Relaxed structures from a DFT study of CCCCC adsorbed on Al-terminated Al3Ti(110)

They can include metastable forms and reference structures, such as a clean host or a free molecule. Learned potentials proposed many of the starting structures, and made any amorphous part.

A slab (Al66C5Ti18), relaxed in rev-vdW-DF2 with the first 48 atoms held:
89
Lattice="10.842 0 0 -2.7105 12.9145 0 0 0 22.5" pbc="T T F"
Al 1.355 2.152 6
Al 4.066 2.152 6
Al 6.776 2.152 6
Al 9.487 2.152 6
Al -1.355 6.457 6
Al 1.355 6.457 6
Al 4.066 6.457 6
Al 6.776 6.457 6
Al -1.355 10.762 6
Al 1.355 10.762 6
Al 4.066 10.762 6
Al 6.776 10.762 6
Al 0 0 7.355
Ti 2.711 0 7.355
Al 5.421 0 7.355
Ti 8.132 0 7.355
Ti 0 4.305 7.355
Al 2.71 4.305 7.355
Ti 5.421 4.305 7.355
Al 8.132 4.305 7.355
Al 0 8.61 7.355
Ti 2.711 8.61 7.355
Al 5.421 8.61 7.355
Ti 8.131 8.61 7.355
Al 1.355 2.152 8.71
Al 4.066 2.152 8.71
Al 6.776 2.152 8.71
Al 9.487 2.152 8.71
Al -1.355 6.457 8.71
Al 1.355 6.457 8.71
Al 4.066 6.457 8.71
Al 6.776 6.457 8.71
Al -1.355 10.762 8.71
Al 1.355 10.762 8.71
Al 4.066 10.762 8.71
Al 6.776 10.762 8.71
Ti 0 0 10.066
Al 2.711 0 10.066
Ti 5.421 0 10.066
Al 8.132 0 10.066
Al 0 4.305 10.066
Ti 2.71 4.305 10.066
Al 5.421 4.305 10.066
Ti 8.132 4.305 10.066
Ti 0 8.61 10.066
Al 2.711 8.61 10.066
Ti 5.421 8.61 10.066
Al 8.131 8.61 10.066
Al 6.758 2.158 11.405
Al 9.465 2.189 11.392
Al 1.351 6.457 11.408
Al 4.068 6.454 11.405
Al 6.779 6.46 11.418
Al 9.479 6.476 11.403
Al -1.319 10.718 11.445
Al 6.773 10.715 11.404
Al 1.371 10.75 11.434
Al 4.075 10.754 11.385
Al 4.041 2.13 11.483
Al 1.35 2.196 11.475
Al -2.646 12.877 12.515
Al 5.501 0.009 12.827
Ti -0.072 4.327 12.781
Ti 5.384 4.292 12.807
Ti 2.72 8.599 12.777
Ti 8.129 8.668 12.838
Ti 0.025 12.876 12.759
Al 5.411 8.521 12.933
Ti 5.538 12.904 12.911
Al 2.705 4.253 12.991
Al 8.06 4.357 12.976
Al -0.009 8.593 12.958
Al 4.135 10.681 14.024
Al 6.686 2.196 14.063
Al 9.346 2.199 14.105
Al 1.334 6.438 14.062
Al 4.025 6.431 14.066
Al 6.746 6.47 14.095
Al 9.452 6.468 14.062
Al 6.756 10.758 14.136
C 9.854 0.053 14.229
Al 1.556 10.534 14.188
Al 4.012 1.916 14.259
Al 1.135 2.618 14.336
Al -1.392 10.789 14.305
C -2.341 12.694 14.585
C 1.444 0.75 14.823
C 0.322 11.831 14.772
C 2.786 0.294 14.949

A slab (Al66C5Ti18), relaxed in rev-vdW-DF2 with the first 48 atoms held:
89
Lattice="10.842 0 0 -2.7105 12.9145 0 0 0 22.5" pbc="T T F"
Al 1.355 2.152 6
Al 4.066 2.152 6
Al 6.776 2.152 6
Al 9.487 2.152 6
Al -1.355 6.457 6
Al 1.355 6.457 6
Al 4.066 6.457 6
Al 6.776 6.457 6
Al -1.355 10.762 6
Al 1.355 10.762 6
Al 4.066 10.762 6
Al 6.776 10.762 6
Al 0 0 7.355
Ti 2.711 0 7.355
Al 5.421 0 7.355
Ti 8.132 0 7.355
Ti 0 4.305 7.355
Al 2.71 4.305 7.355
Ti 5.421 4.305 7.355
Al 8.132 4.305 7.355
Al 0 8.61 7.355
Ti 2.711 8.61 7.355
Al 5.421 8.61 7.355
Ti 8.131 8.61 7.355
Al 1.355 2.152 8.71
Al 4.066 2.152 8.71
Al 6.776 2.152 8.71
Al 9.487 2.152 8.71
Al -1.355 6.457 8.71
Al 1.355 6.457 8.71
Al 4.066 6.457 8.71
Al 6.776 6.457 8.71
Al -1.355 10.762 8.71
Al 1.355 10.762 8.71
Al 4.066 10.762 8.71
Al 6.776 10.762 8.71
Ti 0 0 10.066
Al 2.711 0 10.066
Ti 5.421 0 10.066
Al 8.132 0 10.066
Al 0 4.305 10.066
Ti 2.71 4.305 10.066
Al 5.421 4.305 10.066
Ti 8.132 4.305 10.066
Ti 0 8.61 10.066
Al 2.711 8.61 10.066
Ti 5.421 8.61 10.066
Al 8.131 8.61 10.066
Al 1.36 2.139 11.392
Al 6.735 2.124 11.402
Al 9.502 2.11 11.399
Al -1.363 6.492 11.439
Al 1.351 6.451 11.407
Al 4.055 6.462 11.373
Al -1.369 10.768 11.406
Al 1.349 10.771 11.409
Al 4.058 10.78 11.405
Al 6.771 10.764 11.404
Al 4.056 2.166 11.456
Al 6.763 6.441 11.497
Al 8.046 4.152 12.636
Ti 8.132 0.015 12.795
Ti -0.061 4.301 12.827
Ti 2.695 8.645 12.758
Ti 8.122 8.617 12.779
Ti -0.008 12.907 12.785
Ti 5.376 4.274 12.872
Al 0.005 8.686 12.934
Al 5.388 8.699 12.925
Al 2.691 12.897 12.926
Al 2.672 4.313 12.95
Al 8.136 12.882 12.963
Al 1.325 2.104 14.038
Al 3.993 6.532 13.993
Al 6.852 1.986 14.075
Al 9.517 2.178 14.114
Al 1.366 6.547 14.059
Al -1.361 10.755 14.074
Al 1.355 10.777 14.078
Al 4.053 10.779 14.07
Al 6.77 10.771 14.069
Al 3.937 2.052 14.158
C 9.311 4.366 14.252
Al -1.274 6.604 14.258
Al 6.687 6.728 14.255
C 5.342 3.103 14.958
C 8.474 5.121 15.08
C 6.232 4.035 15.152
C 7.086 5.08 15.338

A slab (Al66C5Ti18), relaxed in rev-vdW-DF2 with the first 48 atoms held:
89
Lattice="10.842 0 0 -2.7105 12.9145 0 0 0 22.5" pbc="T T F"
Al 1.355 2.152 6
Al 4.066 2.152 6
Al 6.776 2.152 6
Al 9.487 2.152 6
Al -1.355 6.457 6
Al 1.355 6.457 6
Al 4.066 6.457 6
Al 6.776 6.457 6
Al -1.355 10.762 6
Al 1.355 10.762 6
Al 4.066 10.762 6
Al 6.776 10.762 6
Al 0 0 7.355
Ti 2.711 0 7.355
Al 5.421 0 7.355
Ti 8.132 0 7.355
Ti 0 4.305 7.355
Al 2.71 4.305 7.355
Ti 5.421 4.305 7.355
Al 8.132 4.305 7.355
Al 0 8.61 7.355
Ti 2.711 8.61 7.355
Al 5.421 8.61 7.355
Ti 8.131 8.61 7.355
Al 1.355 2.152 8.71
Al 4.066 2.152 8.71
Al 6.776 2.152 8.71
Al 9.487 2.152 8.71
Al -1.355 6.457 8.71
Al 1.355 6.457 8.71
Al 4.066 6.457 8.71
Al 6.776 6.457 8.71
Al -1.355 10.762 8.71
Al 1.355 10.762 8.71
Al 4.066 10.762 8.71
Al 6.776 10.762 8.71
Ti 0 0 10.066
Al 2.711 0 10.066
Ti 5.421 0 10.066
Al 8.132 0 10.066
Al 0 4.305 10.066
Ti 2.71 4.305 10.066
Al 5.421 4.305 10.066
Ti 8.132 4.305 10.066
Ti 0 8.61 10.066
Al 2.711 8.61 10.066
Ti 5.421 8.61 10.066
Al 8.131 8.61 10.066
Al 6.797 2.188 11.392
Al 9.507 2.154 11.404
Al -1.344 6.464 11.416
Al 1.358 6.468 11.408
Al 4.055 6.453 11.409
Al 6.781 6.463 11.4
Al -1.371 10.75 11.437
Al 1.32 10.717 11.443
Al 4.068 10.716 11.399
Al 6.767 10.752 11.387
Al 1.382 2.134 11.487
Al 4.069 2.198 11.474
Al 2.645 12.88 12.514
Al 10.763 0.009 12.83
Ti 0.039 4.306 12.809
Ti 5.492 4.318 12.779
Ti 8.125 8.605 12.777
Ti 2.709 8.659 12.832
Ti -0.024 12.872 12.758
Al 5.428 8.527 12.932
Al 0.012 8.585 12.95
Ti 5.303 12.901 12.911
Al 2.717 4.262 12.993
Al 8.204 4.349 12.975
Al 6.71 10.685 14.026
Al 6.916 2.198 14.102
Al 9.583 2.198 14.062
Al 6.814 6.445 14.063
Al -1.325 6.46 14.08
Al 1.395 6.455 14.066
Al 4.087 6.452 14.075
Al 4.087 10.751 14.131
C 6.411 0.045 14.228
Al -1.555 10.527 14.193
Al 1.412 1.913 14.264
Al 4.28 2.611 14.332
Al 1.393 10.783 14.299
C 2.342 12.687 14.585
C 3.979 0.743 14.823
C -0.319 11.826 14.765
C 2.636 0.289 14.95

A slab (Al66C5Ti18), relaxed in rev-vdW-DF2 with the first 48 atoms held:
89
Lattice="10.842 0 0 -2.7105 12.9145 0 0 0 22.5" pbc="T T F"
Al 1.355 2.152 6
Al 4.066 2.152 6
Al 6.776 2.152 6
Al 9.487 2.152 6
Al -1.355 6.457 6
Al 1.355 6.457 6
Al 4.066 6.457 6
Al 6.776 6.457 6
Al -1.355 10.762 6
Al 1.355 10.762 6
Al 4.066 10.762 6
Al 6.776 10.762 6
Al 0 0 7.355
Ti 2.711 0 7.355
Al 5.421 0 7.355
Ti 8.132 0 7.355
Ti 0 4.305 7.355
Al 2.71 4.305 7.355
Ti 5.421 4.305 7.355
Al 8.132 4.305 7.355
Al 0 8.61 7.355
Ti 2.711 8.61 7.355
Al 5.421 8.61 7.355
Ti 8.131 8.61 7.355
Al 1.355 2.152 8.71
Al 4.066 2.152 8.71
Al 6.776 2.152 8.71
Al 9.487 2.152 8.71
Al -1.355 6.457 8.71
Al 1.355 6.457 8.71
Al 4.066 6.457 8.71
Al 6.776 6.457 8.71
Al -1.355 10.762 8.71
Al 1.355 10.762 8.71
Al 4.066 10.762 8.71
Al 6.776 10.762 8.71
Ti 0 0 10.066
Al 2.711 0 10.066
Ti 5.421 0 10.066
Al 8.132 0 10.066
Al 0 4.305 10.066
Ti 2.71 4.305 10.066
Al 5.421 4.305 10.066
Ti 8.132 4.305 10.066
Ti 0 8.61 10.066
Al 2.711 8.61 10.066
Ti 5.421 8.61 10.066
Al 8.131 8.61 10.066
Al 1.353 2.143 11.39
Al 4.056 2.136 11.426
Al 6.763 2.105 11.441
Al 9.512 2.104 11.4
Al -1.347 6.501 11.403
Al 1.36 6.465 11.424
Al 4.098 6.474 11.435
Al 6.776 6.483 11.425
Al -1.368 10.774 11.41
Al 1.351 10.765 11.408
Al 4.059 10.771 11.416
Al 6.768 10.761 11.409
Al 8.085 4.24 12.529
Ti 5.435 4.268 12.639
Ti 2.697 0.033 12.794
Ti 8.135 0.034 12.816
Ti 2.74 8.581 12.826
Ti 8.142 8.605 12.801
Ti -0.085 4.332 12.923
Al 0.033 8.71 12.926
Al 5.411 0.03 13.007
Al 2.638 4.326 12.951
Al 5.439 8.662 12.951
Al 8.129 12.899 12.966
Al 1.3 2.101 14.045
Al 9.46 2.178 14.138
Al -1.334 6.504 14.126
Al 1.334 6.55 14.089
Al 6.781 6.553 14.136
Al -1.347 10.772 14.077
Al 1.381 10.803 14.077
Al 4.078 10.78 14.078
Al 6.782 10.794 14.077
Al 3.98 2.161 14.208
Al 4.053 6.419 14.215
Al 6.715 2.065 14.263
C 9.111 4.363 14.258
C 4.086 4.262 14.37
C 7.822 4.805 14.603
C 6.574 4.054 14.745
C 5.351 4.813 14.752

A slab (Al66C5Ti18), relaxed in rev-vdW-DF2 with the first 48 atoms held:
89
Lattice="10.842 0 0 -2.7105 12.9145 0 0 0 22.5" pbc="T T F"
Al 1.355 2.152 6
Al 4.066 2.152 6
Al 6.776 2.152 6
Al 9.487 2.152 6
Al -1.355 6.457 6
Al 1.355 6.457 6
Al 4.066 6.457 6
Al 6.776 6.457 6
Al -1.355 10.762 6
Al 1.355 10.762 6
Al 4.066 10.762 6
Al 6.776 10.762 6
Al 0 0 7.355
Ti 2.711 0 7.355
Al 5.421 0 7.355
Ti 8.132 0 7.355
Ti 0 4.305 7.355
Al 2.71 4.305 7.355
Ti 5.421 4.305 7.355
Al 8.132 4.305 7.355
Al 0 8.61 7.355
Ti 2.711 8.61 7.355
Al 5.421 8.61 7.355
Ti 8.131 8.61 7.355
Al 1.355 2.152 8.71
Al 4.066 2.152 8.71
Al 6.776 2.152 8.71
Al 9.487 2.152 8.71
Al -1.355 6.457 8.71
Al 1.355 6.457 8.71
Al 4.066 6.457 8.71
Al 6.776 6.457 8.71
Al -1.355 10.762 8.71
Al 1.355 10.762 8.71
Al 4.066 10.762 8.71
Al 6.776 10.762 8.71
Ti 0 0 10.066
Al 2.711 0 10.066
Ti 5.421 0 10.066
Al 8.132 0 10.066
Al 0 4.305 10.066
Ti 2.71 4.305 10.066
Al 5.421 4.305 10.066
Ti 8.132 4.305 10.066
Ti 0 8.61 10.066
Al 2.711 8.61 10.066
Ti 5.421 8.61 10.066
Al 8.131 8.61 10.066
Al 1.376 2.188 11.392
Al 4.086 2.154 11.403
Al 1.36 6.464 11.4
Al 4.078 6.464 11.416
Al 6.779 6.468 11.408
Al 9.477 6.453 11.409
Al -1.353 10.716 11.4
Al 6.741 10.717 11.443
Al 1.346 10.752 11.387
Al 4.05 10.75 11.436
Al 6.804 2.134 11.487
Al 9.49 2.199 11.474
Al 8.067 12.88 12.515
Al 5.342 0.01 12.829
Ti 0.071 4.319 12.778
Ti 5.461 4.307 12.809
Ti 2.705 8.606 12.777
Ti 8.131 8.659 12.833
Ti 5.397 12.874 12.758
Al 0.007 8.527 12.932
Al 5.433 8.585 12.949
Ti -0.118 12.901 12.912
Al 2.783 4.349 12.976
Al 8.139 4.263 12.993
Al 1.289 10.686 14.026
Al 1.496 2.199 14.103
Al 4.163 2.198 14.062
Al 1.393 6.446 14.063
Al -1.333 6.452 14.075
Al 4.096 6.46 14.08
Al 6.816 6.456 14.066
Al -1.333 10.751 14.131
C 0.99 0.046 14.228
Al 3.867 10.529 14.192
Al 6.834 1.915 14.263
Al 9.702 2.614 14.333
Al 6.814 10.784 14.299
C 7.764 12.688 14.585
C 9.401 0.745 14.821
C 5.101 11.83 14.765
C 8.059 0.291 14.948
